Relaxed point defects in CuTiTaO5 (C2/m)

Each is one defect in a periodic cell, named by the atoms that it adds and removes. Nearby atoms may have rearranged, and its site needn't be the most stable one. Unless it was free, the lattice is the bulk crystal's, which may come from another functional.

Ti in place of one O atom (Cu8O39Ta8Ti9, charge +5, atomic moments summing to 0.8 μB), loosely relaxed in r2SCAN:
64
Lattice="-0.4494 7.5619 6.5261 0.4494 7.5619 -6.5261 -9.306 5.6714 0.0193" pbc="T T T"
O -4.111 11.391 -5.508
Ti -3.679 9.458 -5.335
O -5.748 9.483 -4.888
O -8.101 11.291 -4.815
Ta -6.3 11.366 -4.767
O -5.638 13.285 -4.601
O -3.133 9.416 -3.612
Ti -8.423 16.398 -3.256
O -6.473 15.593 -2.861
O -5.702 7.538 -2.849
O -6.015 11.219 -2.842
O -0.721 10.034 -2.3
O -0.755 5.653 -1.992
Ta -2.568 9.57 -1.813
Ta -2.514 5.724 -1.734
O -3.337 11.373 -1.698
Ta -3.143 13.332 -1.716
O -2.976 7.657 -1.564
Ti -5.149 7.572 -1.17
Ti -5.411 11.227 -1.196
O -4.987 13.304 -1.237
Ti -5.522 15.357 -1.22
Cu -8.453 7.608 -1.146
Cu -8.528 11.196 -1.089
O -4.674 9.443 -0.923
O -4.591 5.748 -0.827
Cu -8.781 15.608 -0.818
Cu -8.331 17.973 -0.723
O -6.833 7.568 -0.252
O -6.974 11.226 -0.184
O -7.039 15.224 -0.233
O -2.529 13.287 0.14
O -2.336 9.661 0.229
O -2.515 1.875 0.297
O -2.26 5.577 0.357
Cu -0.792 2.037 0.905
Cu -0.856 13.112 0.892
O -4.697 15.119 0.859
O -4.656 11.42 0.951
O -4.523 7.563 1.057
Cu -0.645 5.092 1.182
Ti -3.857 5.639 1.244
Ti -3.962 9.528 1.186
Cu -0.816 9.707 1.235
Ti -4.163 13.296 1.284
O -6.267 13.216 1.626
Ta -6.536 7.561 1.694
O -5.964 9.464 1.67
O -8.508 7.672 1.811
Ta -6.673 11.275 1.836
Ta -6.765 15.148 1.846
O -8.544 15.215 2.086
O -8.468 10.49 2.333
O -3.391 9.569 2.843
O -3.186 5.684 2.948
O -3.533 13.333 2.902
O -6.158 11.432 3.632
O -3.856 7.677 4.746
O -1.253 9.429 4.663
Ta -3.038 9.524 4.76
O -3.567 11.393 4.895
Ti -5.661 11.463 5.385
O -5.297 9.548 5.614
O -7.277 11.512 6.221

Ti in place of one Cu atom (Cu7O40Ta8Ti9, charge +3), loosely relaxed in r2SCAN:
64
Lattice="-0.4494 7.5619 6.5261 0.4494 7.5619 -6.5261 -9.306 5.6714 0.0193" pbc="T T T"
O -2.018 9.4 -6.192
O -4.114 11.349 -5.576
Cu -0.389 9.244 -5.383
Ti -3.632 9.451 -5.308
Ta -6.286 11.327 -4.735
O -8.061 11.396 -4.407
O -3.101 9.459 -3.592
O -5.775 7.56 -2.893
O -5.653 11.316 -2.91
O -5.772 15.115 -2.889
O -0.763 13.377 -1.916
Ta -2.716 5.667 -1.759
O -0.823 9.144 -1.838
Ta -2.608 9.412 -1.745
Ta -2.534 13.245 -1.711
O -3.214 7.538 -1.607
O -3.151 15.113 -1.613
O -3.096 3.786 -1.542
O -0.809 6.035 -1.469
O -3.019 11.323 -1.523
Cu -8.278 11.675 -1.454
Ti -5.275 7.572 -1.176
Ti -5.131 11.343 -1.206
Ti -5.236 15.108 -1.198
Cu -8.524 7.406 -1.119
Cu -8.507 14.693 -1.083
O -4.646 5.646 -0.961
O -4.689 9.445 -0.907
O -4.657 13.217 -0.885
O -6.799 11.385 -0.408
O -6.894 7.481 -0.303
O -6.874 14.97 -0.314
O -6.854 18.966 -0.282
Ti -0.653 6.598 0.375
O -2.444 9.279 0.393
O -2.399 13.27 0.371
O -2.332 5.899 0.498
O -4.631 7.543 0.979
O -4.641 11.325 1.007
O -4.602 15.108 0.983
Cu -0.825 9.168 1.184
Ti -4.119 9.41 1.241
Ti -4.046 13.237 1.183
Cu -0.767 13.386 1.194
Ti -4.143 5.651 1.301
O -8.659 11.607 1.483
O -6.285 9.463 1.588
O -6.23 16.995 1.591
O -6.15 5.655 1.666
Ta -6.721 11.361 1.682
O -6.122 13.206 1.666
Ta -6.77 7.54 1.777
Ta -6.706 15.093 1.769
O -8.513 14.919 1.934
O -8.546 7.413 1.974
O -3.614 9.475 2.939
O -3.403 13.205 2.935
O -3.576 5.62 2.958
O -6.385 11.322 3.581
O -1.258 9.392 4.561
Ta -3.033 9.423 4.795
Ti -5.734 11.303 5.301
Cu -8.94 11.566 5.466
O -5.217 9.452 5.587

Ti in place of one Cu atom (Cu7O40Ta8Ti9, charge +2, atomic moments summing to 0.9 μB), loosely relaxed in r2SCAN:
64
Lattice="-0.4494 7.5619 6.5261 0.4494 7.5619 -6.5261 -9.306 5.6714 0.0193" pbc="T T T"
O -2.017 9.419 -6.19
O -4.138 11.345 -5.573
Cu -0.384 9.275 -5.385
Ti -3.635 9.45 -5.309
Ta -6.287 11.332 -4.734
O -8.064 11.4 -4.421
O -3.123 9.462 -3.592
O -5.768 7.573 -2.891
O -5.678 11.327 -2.9
O -5.768 15.121 -2.89
O -0.812 9.21 -1.897
O -0.775 13.378 -1.926
Ta -2.704 5.674 -1.745
Ta -2.595 9.421 -1.743
Ta -2.549 13.251 -1.719
O -3.118 3.785 -1.56
O -3.207 7.549 -1.598
O -3.037 11.334 -1.55
O -3.153 15.121 -1.613
O -0.825 5.971 -1.509
Cu -8.297 11.657 -1.426
Ti -5.272 7.576 -1.179
Ti -5.147 11.345 -1.194
Ti -5.237 15.113 -1.191
Cu -8.527 7.405 -1.117
Cu -8.509 14.727 -1.097
O -4.678 5.653 -0.967
O -4.715 9.455 -0.915
O -4.659 13.224 -0.894
O -6.81 11.418 -0.385
O -6.895 7.49 -0.305
O -6.872 14.98 -0.312
O -6.87 18.963 -0.283
O -2.411 5.775 0.449
O -2.449 9.349 0.363
O -2.397 13.274 0.359
Ti -0.633 6.36 0.468
O -4.624 7.548 0.97
O -4.612 11.336 0.985
O -4.587 15.114 0.972
Cu -0.796 9.122 1.123
Ti -4.092 9.423 1.217
Ti -4.039 13.245 1.189
Cu -0.77 13.384 1.189
Ti -4.143 5.655 1.281
O -6.257 9.46 1.589
O -6.231 17.001 1.594
O -6.165 5.66 1.662
Ta -6.698 11.355 1.714
O -8.581 11.508 1.656
O -6.11 13.214 1.677
Ta -6.76 7.549 1.775
Ta -6.714 15.099 1.769
O -8.538 7.447 1.968
O -8.502 14.954 1.951
O -3.575 5.64 2.948
O -3.606 9.474 2.931
O -3.414 13.217 2.93
O -6.33 11.316 3.605
O -1.264 9.394 4.57
Ta -3.042 9.433 4.785
Ti -5.728 11.314 5.324
Cu -8.954 11.564 5.461
O -5.213 9.451 5.594

Ta in place of one O atom (Cu8O39Ta9Ti8, charge +1), loosely relaxed in r2SCAN:
64
Lattice="-0.4494 7.5619 6.5261 0.4494 7.5619 -6.5261 -9.306 5.6714 0.0193" pbc="T T T"
O -4.168 11.324 -5.615
Ti -3.659 9.43 -5.373
O -5.755 9.452 -4.913
Ta -6.373 11.316 -4.854
O -8.149 11.128 -4.736
O -3.252 9.415 -3.616
Ta -9.024 16.91 -3.147
O -5.784 7.57 -2.852
O -5.905 11.389 -2.922
O -5.717 15.068 -2.869
O -0.922 9.964 -2.305
O -0.828 5.54 -1.861
Ta -2.203 13.12 -1.857
Ta -2.618 5.642 -1.771
Ta -2.713 9.512 -1.794
O -3.254 11.423 -1.67
O -3.072 7.599 -1.581
Ti -5.319 11.404 -1.25
Cu -8.758 18.685 -1.291
Ti -5.239 7.575 -1.147
Cu -8.474 7.99 -1.052
Ti -5.414 15.071 -1.064
O -4.699 9.479 -0.97
Cu -8.56 11.01 -1.01
O -4.728 5.691 -0.934
O -4.953 13.235 -0.825
Cu -8.513 16.411 -0.625
O -7.022 15.22 -0.283
O -6.873 7.678 -0.247
O -6.923 11.183 -0.229
O -2.439 13.092 0.217
O -2.455 5.639 0.344
O -2.402 9.577 0.261
O -2.442 1.88 0.354
Cu -0.692 12.399 0.629
O -4.655 15.083 0.945
Cu -0.795 2.521 1.012
O -4.604 7.558 0.996
O -4.632 11.351 1.025
Cu -0.815 9.8 1.133
Ti -4.01 13.21 1.128
Ti -4.058 5.64 1.212
Ti -4.023 9.469 1.229
Cu -0.92 5.08 1.291
O -6.303 5.684 1.604
O -6.037 9.433 1.698
O -6.414 13.208 1.65
Ta -6.639 7.577 1.827
Ta -6.677 11.303 1.799
Ta -6.773 15.127 1.826
O -8.561 15.272 2.028
O -8.499 8.028 2.201
O -8.452 10.791 2.35
O -3.439 5.634 2.902
O -3.454 9.406 2.91
O -3.544 13.269 2.882
O -6.086 11.354 3.616
O -1.215 9.771 4.664
O -2.991 7.421 4.846
Ta -2.971 9.408 4.805
O -3.604 11.316 4.915
Ti -5.662 11.332 5.362
O -5.122 9.349 5.569
O -7.357 11.377 6.118

Ta in place of one O atom (Cu8O39Ta9Ti8, charge +3), loosely relaxed in r2SCAN:
64
Lattice="-0.4494 7.5619 6.5261 0.4494 7.5619 -6.5261 -9.306 5.6714 0.0193" pbc="T T T"
O -2.02 9.43 -6.166
O -4.16 11.346 -5.597
Ti -3.654 9.448 -5.354
O -5.752 9.459 -4.881
Ta -6.334 11.325 -4.835
O -8.119 11.29 -4.661
O -3.179 9.468 -3.595
O -5.779 7.551 -2.868
O -5.859 11.378 -2.915
O -5.646 15.08 -2.894
O -0.839 10.067 -2.219
O -0.831 5.562 -1.906
Ta -2.621 5.653 -1.762
Ta -2.702 9.521 -1.776
Ta -2.39 13.208 -1.697
O -3.063 7.608 -1.587
O -3.232 11.43 -1.613
O -2.942 15.032 -1.596
Ti -5.233 7.561 -1.179
Ti -5.316 11.398 -1.236
Cu -8.94 18.548 -1.232
Cu -8.477 7.821 -1.055
Cu -8.541 11.109 -1.093
Ti -5.3 15.1 -1.106
O -4.664 9.478 -0.972
Cu -8.611 15.755 -0.985
O -4.729 5.694 -0.912
O -4.873 13.239 -0.869
O -6.967 18.839 -0.386
O -6.946 15.217 -0.321
O -6.856 7.653 -0.244
O -6.933 11.233 -0.249
O -2.436 5.641 0.33
O -2.391 9.561 0.27
O -2.505 13.147 0.307
Cu -0.783 2.486 0.944
O -4.651 15.114 0.949
Cu -0.782 5.047 1.005
O -4.564 7.547 1.035
O -4.648 11.35 1.026
Cu -0.84 13.069 1.015
Cu -0.809 9.642 1.134
Ti -4 9.479 1.23
Ti -4.138 13.239 1.207
Ti -3.992 5.623 1.254
O -6.2 5.667 1.613
O -6.295 13.213 1.622
O -6.038 9.447 1.676
Ta -6.536 7.555 1.803
Ta -6.656 11.304 1.785
Ta -6.756 15.141 1.794
O -8.541 15.211 1.971
O -8.435 7.969 2.238
O -8.508 10.811 2.244
O -3.444 9.423 2.907
O -3.595 13.279 2.901
O -3.271 5.603 2.951
Ta -9.428 9.308 3.159
O -6.17 11.369 3.62
O -1.244 9.621 4.717
Ta -3.034 9.45 4.812
O -3.617 11.332 4.909
Ti -5.738 11.345 5.376
O -5.164 9.422 5.593

Ta in place of one O atom (Cu8O39Ta9Ti8, charge +5), loosely relaxed in r2SCAN:
64
Lattice="-0.4494 7.5619 6.5261 0.4494 7.5619 -6.5261 -9.306 5.6714 0.0193" pbc="T T T"
O -4.076 11.363 -5.523
Ti -3.631 9.458 -5.329
O -5.739 9.457 -4.883
Ta -6.357 11.319 -4.799
O -5.698 13.214 -4.784
O -8.134 11.274 -4.728
O -3.162 9.383 -3.59
O -5.791 7.52 -2.851
O -6.003 11.271 -2.857
O -5.771 15.197 -2.871
O -0.91 10.21 -2.246
O -0.793 5.762 -1.973
Ta -2.732 9.536 -1.758
Ta -2.563 5.736 -1.74
O -3.415 11.35 -1.674
Ta -3.096 13.3 -1.666
O -3.105 7.628 -1.552
O -3.182 15.189 -1.642
Cu -7.736 17.745 -1.485
Ti -5.256 7.543 -1.171
Ti -5.438 11.248 -1.208
Cu -8.458 7.644 -1.099
Cu -8.542 11.316 -1.121
O -4.907 13.274 -1.068
Ti -5.391 15.296 -1.107
Cu -8.711 15.596 -0.983
O -4.735 9.431 -0.929
O -4.669 5.724 -0.833
O -7.004 15.191 -0.285
O -6.873 7.58 -0.211
O -7.003 11.279 -0.186
O -2.497 13.175 0.184
O -2.365 5.644 0.338
O -2.406 9.59 0.258
O -2.441 1.891 0.35
Cu -0.695 2.09 0.945
O -4.646 15.115 0.89
Cu -0.705 5.299 1.039
O -4.669 11.388 0.991
Cu -0.892 13.092 1.021
O -4.559 7.556 1.097
Ti -4.011 9.505 1.244
Cu -0.83 9.598 1.152
Ti -3.937 5.615 1.275
Ti -4.135 13.273 1.269
O -6.218 13.23 1.623
O -6.049 9.474 1.679
Ta -6.493 7.535 1.788
Ta -6.64 11.321 1.824
Ta -6.775 15.148 1.815
O -8.556 15.163 1.991
O -8.477 7.917 2.157
O -8.567 10.821 2.221
O -3.448 9.523 2.904
O -3.558 13.312 2.91
O -3.224 5.619 2.967
Ta -9.413 9.248 3.104
O -6.202 11.411 3.658
O -1.221 9.516 4.666
Ta -3.006 9.525 4.802
O -3.563 11.4 4.915
Ti -5.623 11.439 5.398
O -5.192 9.525 5.632
O -7.272 11.363 6.207

Ta in place of one O atom (Cu8O39Ta9Ti8, charge +7), loosely relaxed in r2SCAN:
64
Lattice="-0.4494 7.5619 6.5261 0.4494 7.5619 -6.5261 -9.306 5.6714 0.0193" pbc="T T T"
O -4.13 11.392 -5.502
Ti -3.681 9.483 -5.321
O -5.736 9.489 -4.858
O -8.117 11.287 -4.814
Ta -6.304 11.373 -4.747
O -5.642 13.285 -4.594
O -3.061 9.418 -3.622
Ta -8.383 16.312 -3.303
O -5.682 7.526 -2.86
O -6.564 15.634 -2.884
O -6.052 11.219 -2.832
O -0.681 10.097 -2.262
O -0.753 5.649 -2.01
Ta -2.508 5.7 -1.753
Ta -2.645 9.57 -1.791
O -3.365 11.389 -1.711
Ta -3.155 13.343 -1.736
O -3.013 7.648 -1.561
Cu -8.429 7.609 -1.184
Ti -5.099 7.558 -1.208
Ti -5.431 11.258 -1.201
O -5.001 13.306 -1.234
Ti -5.486 15.38 -1.169
Cu -8.53 11.186 -1.099
O -4.636 9.455 -0.947
O -4.602 5.736 -0.82
Cu -8.778 15.499 -0.803
Cu -8.425 17.9 -0.4
O -6.813 7.571 -0.268
O -6.991 11.203 -0.169
O -7.055 15.25 -0.227
O -2.531 13.318 0.117
O -2.3 9.677 0.211
O -2.542 1.885 0.279
O -2.246 5.547 0.338
O -4.712 15.148 0.808
Cu -0.811 2.034 0.855
O -4.656 11.428 0.973
Cu -0.915 13.183 0.976
O -4.49 7.559 1.054
Cu -0.646 5.079 1.195
Ti -3.824 5.617 1.24
Ti -3.927 9.538 1.186
Cu -0.806 9.722 1.25
Ti -4.153 13.327 1.268
Ta -6.445 7.556 1.609
O -6.238 13.237 1.61
O -5.928 9.461 1.694
O -8.523 7.599 1.751
Ta -6.593 11.308 1.814
Ta -6.774 15.165 1.854
O -8.545 15.239 2.113
O -8.47 10.44 2.37
O -3.327 9.563 2.817
O -3.159 5.685 2.943
O -3.521 13.372 2.879
O -6.211 11.448 3.639
O -3.92 7.691 4.711
O -1.254 9.427 4.699
Ta -3.039 9.526 4.747
O -3.585 11.389 4.856
Ti -5.699 11.476 5.382
O -5.32 9.558 5.591
O -7.31 11.425 6.222

Ta in place of one O atom (Cu8O39Ta9Ti8, charge -1), loosely relaxed in r2SCAN:
64
Lattice="-0.4494 7.5619 6.5261 0.4494 7.5619 -6.5261 -9.306 5.6714 0.0193" pbc="T T T"
O -1.884 9.179 -6.153
Cu -0.261 9.186 -5.328
Ti -3.672 9.414 -5.298
O -5.723 9.482 -4.901
Ta -6.296 11.37 -4.779
O -8.064 11.43 -4.531
O -3.099 9.438 -3.579
O -5.729 7.59 -2.89
O -5.763 11.337 -2.903
O -5.709 15.12 -2.879
O -0.727 5.839 -2.173
O -0.798 9.507 -1.945
O -0.79 13.226 -1.895
Ta -2.487 5.736 -1.757
Ta -2.588 9.477 -1.733
Ta -2.586 13.213 -1.745
O -3.159 11.345 -1.591
O -3.152 15.076 -1.618
O -3.083 7.582 -1.493
Ti -5.223 7.572 -1.162
Ti -5.279 11.347 -1.18
Cu -8.502 7.613 -1.109
Cu -8.543 11.404 -1.149
Ti -5.219 15.108 -1.149
Cu -8.507 15.181 -1.119
Cu -8.486 18.897 -1.096
O -4.719 5.708 -0.931
O -4.723 9.47 -0.936
O -4.75 13.219 -0.934
O -6.87 7.571 -0.306
O -6.914 11.327 -0.313
O -6.877 15.161 -0.314
O -6.852 18.898 -0.291
Ta -2.398 3.774 0.28
O -2.43 9.527 0.35
O -2.453 13.228 0.362
O -4.439 3.795 0.899
O -4.582 7.612 0.931
Cu -0.902 5.648 0.964
O -4.644 11.35 0.967
O -4.638 15.08 0.953
Ti -4.017 5.708 1.185
Ti -4.087 9.495 1.186
Cu -0.796 9.535 1.151
Ti -4.096 13.213 1.228
Cu -0.823 13.303 1.18
O -6.107 5.656 1.621
O -6.231 9.46 1.642
O -6.25 13.239 1.629
Ta -6.647 7.556 1.791
Ta -6.784 11.357 1.81
Ta -6.709 15.135 1.782
O -8.584 11.441 1.929
O -8.435 7.436 2.018
O -8.502 15.187 1.97
O -3.494 5.664 2.928
O -3.557 9.439 2.879
O -3.634 13.22 2.931
O -6.291 11.349 3.653
O -1.237 9.499 4.582
Ta -3.041 9.39 4.743
O -3.554 11.36 4.762
Ti -5.602 11.38 5.358
O -5.105 9.446 5.607

Ta in place of one O atom (Cu8O39Ta9Ti8, charge -3), loosely relaxed in r2SCAN:
64
Lattice="-0.4494 7.5619 6.5261 0.4494 7.5619 -6.5261 -9.306 5.6714 0.0193" pbc="T T T"
O -4.079 11.369 -5.565
Ti -3.605 9.454 -5.39
O -5.665 9.515 -4.849
Ta -6.231 11.371 -4.699
O -8.039 11.337 -4.535
O -3.065 9.483 -3.643
O -5.739 11.471 -2.89
O -5.711 15.008 -2.897
O -5.736 7.614 -2.846
O -0.808 5.639 -2.12
O -0.822 9.55 -1.971
Ta -2.63 5.672 -1.918
O -0.744 13.154 -1.868
Ta -2.632 9.463 -1.788
O -3.157 11.366 -1.656
Ta -2.565 13.223 -1.727
O -3.07 7.573 -1.63
O -3.106 15.1 -1.631
Cu -8.59 11.178 -1.173
Cu -8.507 7.594 -1.09
Ti -5.212 7.576 -1.149
Ti -5.137 11.505 -1.126
Ti -5.114 14.975 -1.132
Cu -8.555 15.36 -1.12
O -4.668 5.674 -0.983
Cu -8.464 18.798 -1.039
O -4.646 9.423 -0.919
O -6.863 7.576 -0.307
O -6.961 11.117 -0.314
O -6.919 15.364 -0.3
O -6.821 18.874 -0.285
Ta -6.875 13.236 -0.218
O -2.377 1.857 0.322
O -2.383 5.667 0.275
O -2.38 9.518 0.316
O -2.421 13.21 0.315
O -4.547 7.543 0.952
O -4.603 11.29 0.999
Ti -4.237 13.233 0.982
O -4.586 15.176 1.001
Cu -0.751 1.849 1.135
Cu -0.778 5.565 1.115
Ti -4.058 9.459 1.141
Ti -3.995 5.669 1.172
Cu -0.78 9.632 1.178
Cu -0.808 13.179 1.182
O -6.126 5.67 1.538
O -6.126 9.395 1.662
Ta -6.664 7.53 1.822
Ta -6.739 11.272 1.809
O -6.268 13.237 1.818
Ta -6.73 15.206 1.816
O -8.473 7.529 2
O -8.538 11.174 2.047
O -8.523 15.324 2.08
O -3.477 5.687 2.891
O -3.494 9.419 2.881
O -3.612 13.229 2.856
O -6.202 11.284 3.678
O -1.248 9.458 4.602
Ta -3.06 9.451 4.744
O -3.534 11.336 4.893
Ti -5.642 11.331 5.366
O -5.079 9.48 5.606

Ta in place of one O atom (Cu8O39Ta9Ti8, charge +2, atomic moments summing to 0.7 μB), loosely relaxed in r2SCAN:
64
Lattice="-0.4494 7.5619 6.5261 0.4494 7.5619 -6.5261 -9.306 5.6714 0.0193" pbc="T T T"
O -1.968 9.446 -6.152
O -4.119 11.334 -5.559
Ti -3.628 9.425 -5.329
O -5.711 9.444 -4.831
Ta -6.311 11.308 -4.808
O -8.105 11.267 -4.729
O -3.224 9.404 -3.581
Ta -9.021 16.81 -3.184
O -5.784 7.514 -2.89
O -5.901 11.368 -2.886
O -5.674 15.061 -2.903
O -0.902 9.93 -2.29
O -0.806 5.633 -1.936
Ta -2.684 9.498 -1.759
Ta -2.589 5.663 -1.744
Ta -2.543 13.2 -1.746
O -3.078 7.588 -1.565
O -3.275 11.382 -1.634
O -3.069 15.045 -1.567
Cu -0.042 13.008 -1.434
Ti -5.249 7.558 -1.207
Ti -5.341 11.355 -1.209
Cu -8.482 7.662 -1.083
Cu -8.541 11.195 -1.081
Ti -5.246 15.084 -1.122
Cu -7.678 16.99 -1.082
O -4.719 9.451 -0.96
O -4.702 5.676 -0.896
O -4.881 13.211 -0.875
O -6.867 7.601 -0.263
O -6.866 15.345 -0.319
O -6.829 18.711 -0.343
O -6.948 11.223 -0.224
O -2.426 9.553 0.276
O -2.535 13.116 0.312
O -2.397 5.602 0.354
Cu -0.715 2.186 1.024
O -4.597 7.547 1.012
O -4.678 11.325 1.034
Cu -0.84 13.05 0.963
O -4.601 15.089 0.957
Cu -0.846 9.654 1.148
Cu -0.787 5.181 1.166
Ti -4.026 5.633 1.204
Ti -4.039 9.454 1.23
Ti -4.135 13.216 1.229
O -6.239 5.652 1.589
O -6.334 13.2 1.603
O -6.079 9.425 1.68
Ta -6.773 15.131 1.743
Ta -6.604 7.544 1.801
Ta -6.696 11.283 1.815
O -8.547 15.231 1.943
O -8.489 7.928 2.175
O -8.525 10.736 2.237
O -3.445 5.664 2.931
O -3.492 9.406 2.921
O -3.601 13.247 2.931
O -6.153 11.369 3.628
O -1.236 9.483 4.667
Ta -3.03 9.425 4.807
O -3.558 11.323 4.917
Ti -5.641 11.341 5.378
O -5.109 9.427 5.608

Ta in place of one O atom (Cu8O39Ta9Ti8, charge +4, atomic moments summing to 0.7 μB), loosely relaxed in r2SCAN:
64
Lattice="-0.4494 7.5619 6.5261 0.4494 7.5619 -6.5261 -9.306 5.6714 0.0193" pbc="T T T"
O -4.112 11.359 -5.538
Ti -3.627 9.454 -5.337
O -5.719 9.449 -4.895
Ta -6.316 11.314 -4.807
O -8.101 11.194 -4.739
O -3.182 9.39 -3.594
Ta -8.989 16.861 -3.307
O -5.776 7.521 -2.866
O -5.932 11.293 -2.877
O -5.751 15.186 -2.88
O -0.852 9.993 -2.267
O -0.797 5.656 -1.94
Ta -2.674 9.495 -1.773
Ta -2.571 5.697 -1.733
O -3.317 11.334 -1.664
Ta -2.954 13.27 -1.661
O -3.083 7.603 -1.557
O -3.115 15.162 -1.614
Ti -5.252 7.541 -1.174
Ti -5.372 11.257 -1.217
Cu -8.5 18.252 -1.178
Cu -8.467 7.698 -1.102
Cu -8.529 11.219 -1.108
O -4.798 13.257 -1.071
Ti -5.349 15.255 -1.115
O -4.69 5.707 -0.859
O -4.717 9.428 -0.94
Cu -8.649 15.818 -0.895
O -6.962 15.202 -0.3
O -6.875 7.591 -0.233
O -6.954 11.273 -0.229
O -2.431 1.929 0.349
O -2.393 5.633 0.341
O -2.396 9.574 0.263
O -2.487 13.158 0.258
Cu -0.785 12.919 0.864
O -4.623 15.106 0.896
Cu -0.705 2.245 0.968
O -4.651 11.375 0.978
Cu -0.752 5.19 1.072
O -4.577 7.555 1.061
Ti -4.011 9.49 1.226
Cu -0.82 9.666 1.159
Ti -3.976 5.629 1.254
Ti -4.119 13.252 1.266
O -6.236 13.222 1.6
O -6.178 5.67 1.714
O -6.047 9.468 1.661
Ta -6.547 7.554 1.791
Ta -6.66 11.309 1.808
Ta -6.757 15.14 1.8
O -8.54 15.198 1.986
O -8.476 7.976 2.158
O -8.527 10.803 2.217
O -3.457 9.492 2.898
O -3.564 13.296 2.919
O -3.284 5.64 2.952
O -6.179 11.406 3.627
O -1.225 9.557 4.653
Ta -3.011 9.516 4.794
O -3.588 11.378 4.907
Ti -5.681 11.405 5.379
O -5.186 9.5 5.624
O -7.312 11.38 6.191

Ta in place of one O atom (Cu8O39Ta9Ti8, charge +6, atomic moments summing to 0.7 μB), loosely relaxed in r2SCAN:
64
Lattice="-0.4494 7.5619 6.5261 0.4494 7.5619 -6.5261 -9.306 5.6714 0.0193" pbc="T T T"
O -4.11 11.39 -5.503
Ti -3.679 9.47 -5.332
O -5.75 9.482 -4.885
O -8.104 11.26 -4.847
Ta -6.31 11.363 -4.773
O -5.637 13.286 -4.572
O -3.125 9.4 -3.613
Ta -8.418 16.404 -3.204
O -5.702 7.532 -2.849
O -6.052 11.214 -2.84
O -6.557 15.631 -2.846
O -0.733 10.047 -2.31
O -0.751 5.66 -1.997
Ta -2.627 9.561 -1.801
Ta -2.508 5.71 -1.748
O -3.37 11.373 -1.712
Ta -3.151 13.333 -1.735
O -3.009 7.646 -1.561
Ti -5.128 7.559 -1.186
Ti -5.428 11.241 -1.213
O -4.999 13.303 -1.238
Ti -5.514 15.354 -1.169
Cu -8.446 7.574 -1.143
Cu -8.525 11.198 -1.095
O -4.663 9.443 -0.933
Cu -8.287 18.043 -0.859
O -4.583 5.741 -0.825
Cu -8.811 15.705 -0.707
O -6.828 7.552 -0.241
O -6.984 11.209 -0.17
O -7.05 15.224 -0.221
O -2.523 13.279 0.111
O -2.326 9.652 0.223
O -2.519 1.898 0.297
O -2.253 5.559 0.345
Cu -0.848 13.074 0.846
O -4.693 15.131 0.829
Cu -0.802 2.075 0.918
O -4.657 11.419 0.975
O -4.508 7.556 1.064
Cu -0.651 5.081 1.187
Ti -3.838 5.625 1.243
Ti -3.949 9.521 1.194
Cu -0.842 9.66 1.282
Ti -4.141 13.314 1.269
O -6.237 13.233 1.618
Ta -6.494 7.552 1.662
O -5.949 9.457 1.698
O -8.511 7.646 1.822
Ta -6.602 11.304 1.818
Ta -6.78 15.156 1.852
O -8.555 15.191 2.107
O -8.474 10.492 2.366
O -3.352 9.561 2.834
O -3.156 5.676 2.943
O -3.521 13.353 2.886
O -6.181 11.442 3.637
O -3.886 7.677 4.731
O -1.252 9.394 4.689
Ta -3.035 9.513 4.76
O -3.565 11.386 4.871
Ti -5.655 11.468 5.381
O -5.307 9.55 5.61
O -7.263 11.552 6.224

Ta in place of one O atom (Cu8O39Ta9Ti8, charge -2, atomic moments summing to 0.8 μB), loosely relaxed in r2SCAN:
64
Lattice="-0.4494 7.5619 6.5261 0.4494 7.5619 -6.5261 -9.306 5.6714 0.0193" pbc="T T T"
O -4.078 11.37 -5.566
Ti -3.589 9.47 -5.36
O -5.662 9.539 -4.807
Ta -6.253 11.382 -4.705
O -8.056 11.354 -4.563
O -3.06 9.492 -3.627
O -5.795 11.512 -2.857
O -5.731 14.958 -2.855
O -5.736 7.616 -2.839
O -0.814 5.645 -2.154
Ta -2.632 5.673 -1.957
O -0.809 9.54 -1.966
O -0.744 13.139 -1.886
Ta -2.61 9.452 -1.77
O -3.167 11.358 -1.655
Ta -2.553 13.221 -1.737
O -3.073 7.571 -1.634
O -3.087 15.111 -1.626
Cu -8.597 11.189 -1.193
Cu -8.488 7.632 -1.067
Ti -5.212 7.561 -1.139
Ti -5.137 11.392 -1.144
Ti -5.083 15.072 -1.134
Cu -8.539 15.363 -1.124
O -4.679 5.672 -0.987
Cu -8.464 18.786 -1.047
O -4.646 9.411 -0.898
O -6.85 7.581 -0.279
O -6.963 11.105 -0.319
O -6.9 15.371 -0.303
O -6.823 18.868 -0.279
Ta -6.872 13.235 -0.247
O -2.372 1.863 0.334
O -2.386 5.667 0.251
O -2.386 9.518 0.326
O -2.449 13.201 0.295
Ti -4.266 13.226 0.941
O -4.538 7.537 0.961
O -4.627 11.272 0.991
O -4.599 15.189 1.001
Cu -0.778 5.59 1.084
Cu -0.75 1.84 1.156
Ti -3.976 5.664 1.167
Ti -4.047 9.438 1.177
Cu -0.778 9.619 1.17
Cu -0.839 13.189 1.177
O -6.119 5.665 1.551
O -6.122 9.371 1.709
Ta -6.669 7.514 1.838
Ta -6.725 11.247 1.81
O -6.348 13.236 1.79
Ta -6.706 15.228 1.823
O -8.471 7.509 2.016
O -8.528 11.21 1.997
O -8.504 15.298 2.031
O -3.639 13.232 2.823
O -3.473 5.684 2.891
O -3.483 9.413 2.899
O -6.203 11.281 3.679
O -1.22 9.493 4.612
Ta -3.024 9.468 4.764
O -3.535 11.341 4.885
Ti -5.644 11.341 5.368
O -5.069 9.489 5.621
